Relaxed surfaces of CaLaN4 (C2)

Miller indices refer to the conventional cell with roughly a = 6.4 Å, b = 4.0 Å, c = 6.5 Å, beta = 103.5°. A slab's termination, or an adsorbate's site, needn't be the most stable one. Unless it was free, the lattice is the bulk crystal's, which may come from another functional.

A (10-1) slab (5 Ca, 5 La and 20 N atoms), relaxed in r2SCAN:
30
Lattice="4.0534 0 0 0 8.0714 0 0 0 25.9622" pbc="T T F"
N 1.385 2.446 7.829
N 1.327 5.729 7.791
N 2.291 6.544 7.836
N 2.33 1.663 7.898
La 3.634 4.101 7.914
Ca 4.019 0.008 8.03
N 0.31 0.455 10.393
N 0.329 3.593 10.418
N 3.417 4.422 10.382
La 1.66 6.05 10.427
N 3.393 7.703 10.406
Ca 1.995 2.035 10.487
La 3.709 0.016 12.981
N 1.388 1.644 12.961
N 2.333 2.489 12.954
Ca 4.025 4.051 12.981
N 2.333 5.614 13.008
N 1.388 6.459 13.002
La 1.66 2.053 15.535
N 0.329 4.509 15.544
Ca 1.995 6.067 15.475
N 3.393 0.4 15.556
N 3.417 3.681 15.581
N 0.31 7.648 15.569
Ca 4.019 0.023 17.932
La 3.634 4.002 18.049
N 2.291 1.558 18.126
N 1.385 5.656 18.133
N 2.33 6.44 18.064
N 1.327 2.373 18.171

A (111) slab (5 Ca, 5 La and 20 N atoms), relaxed in r2SCAN with the first 8 atoms held:
30
Lattice="3.8397 0 0 0.8577 7.6149 0 0 0 28.3361" pbc="T T F"
N 4.58 7.452 11.936
N 2.512 5.585 13.54
Ca 4.23 3.757 14.096
N 1.55 1.413 14.239
N 2.478 2.26 14.159
La 4.494 7.416 14.317
N 2.441 5.536 14.796
N 4.212 3.668 16.4
N 2.136 1.966 7.779
N 2.953 6.132 8.426
Ca 3.842 0.048 8.456
N 2.043 5.304 8.499
La 4.112 3.664 8.607
N 2.028 1.8 9.041
N 4.657 7.491 10.678
N 0.779 4.194 11.142
N 3.688 3.336 11.238
Ca 2.547 5.689 11.247
La 1.928 1.729 11.409
Ca 2.083 1.846 16.944
N 0.338 0.361 17.04
N 4.098 7.112 17.105
La 2.355 5.512 17.154
N 4.145 3.632 17.658
N 2.064 1.803 19.27
Ca 4.664 7.584 19.56
N 2.898 6.135 19.822
N 1.982 5.282 19.916
La 4.069 3.663 19.968
N 2.09 1.818 20.522

A (110) slab (5 Ca, 5 La and 20 N atoms), relaxed in r2SCAN with the first 15 atoms held:
30
Lattice="3.8397 0 0 -1.2818 6.3757 0 0 0 32.5469" pbc="T T F"
N 1.55 3.909 12.415
La -0.203 2.504 13.207
N 1.654 0.518 13.335
N 1.583 1.038 14.48
Ca 2.091 5.51 14.652
N 0.339 4.2 15.379
N -0.59 3.479 15.831
La 1.497 2.074 16.623
N 3.355 0.088 16.75
N 3.283 0.608 17.895
Ca -0.049 5.08 18.067
N 2.039 3.77 18.795
N 1.11 3.049 19.247
La 3.197 1.644 20.039
N -0.067 6.034 20.166
Ca -1.225 6.115 8.069
N 0.813 5.038 8.715
N -0.146 4.313 9.124
N -0.107 1.035 9.85
La 1.887 2.971 9.889
N -0.136 1.549 11.047
Ca 0.34 6.019 11.2
N 2.459 4.653 11.957
N 1.15 0.163 21.338
Ca 1.674 4.654 21.419
N -0.092 3.355 22.097
N 2.803 2.661 22.563
La 1.024 1.342 23.294
N 1.661 5.641 23.649
N 1.643 6.257 24.635

A (20-1) slab (10 Ca, 10 La and 40 N atoms), relaxed in r2SCAN:
60
Lattice="4.0534 0 0 0 13.1277 0 0 0 31.3546" pbc="T T F"
Ca 0.14 0.484 8.295
N 0.389 8.11 8.461
N 2.305 1.621 8.604
N 3.53 8.777 8.685
N 1.341 2.444 8.861
La 1.715 10.391 9.446
La 3.513 3.765 9.461
N 3.52 11.746 9.83
N 1.245 5.324 10.051
N 0.426 12.51 10.335
N 2.213 6.021 10.386
Ca 3.974 7.378 11.007
Ca 1.967 0.946 11.083
N 2.36 8.891 11.504
N 0.243 2.323 11.627
N 1.428 9.704 11.837
N 3.339 3.102 11.919
La 3.733 11.201 12.423
La 1.577 4.575 12.587
N 3.322 6.115 13.146
N 1.41 12.693 13.186
N 0.229 6.889 13.434
N 2.36 0.328 13.508
Ca 1.979 8.293 14.017
Ca 4.004 1.774 14.164
N 0.313 9.755 14.722
N 2.295 3.174 14.813
N 3.431 10.516 15.043
N 1.342 3.951 15.12
La 3.644 5.458 15.677
La 1.693 12.022 15.677
N 1.342 6.966 16.235
N 3.431 0.4 16.312
N 2.295 7.743 16.542
N 0.313 1.161 16.632
Ca 4.004 9.143 17.191
Ca 1.979 2.623 17.337
N 2.36 10.588 17.846
N 0.229 4.028 17.92
N 3.322 4.802 18.209
N 1.41 11.351 18.169
La 1.577 6.341 18.768
La 3.733 12.843 18.932
N 3.339 7.814 19.436
N 1.428 1.212 19.517
N 0.243 8.594 19.728
N 2.36 2.026 19.851
Ca 3.974 3.538 20.348
Ca 1.967 9.97 20.272
N 2.213 4.895 20.968
N 0.426 11.534 21.02
N 1.245 5.592 21.304
N 3.52 12.298 21.524
La 1.715 0.525 21.909
La 3.513 7.152 21.894
N 1.341 8.473 22.494
N 3.53 2.139 22.669
N 2.305 9.295 22.75
N 0.389 2.807 22.894
Ca 0.14 10.433 23.059
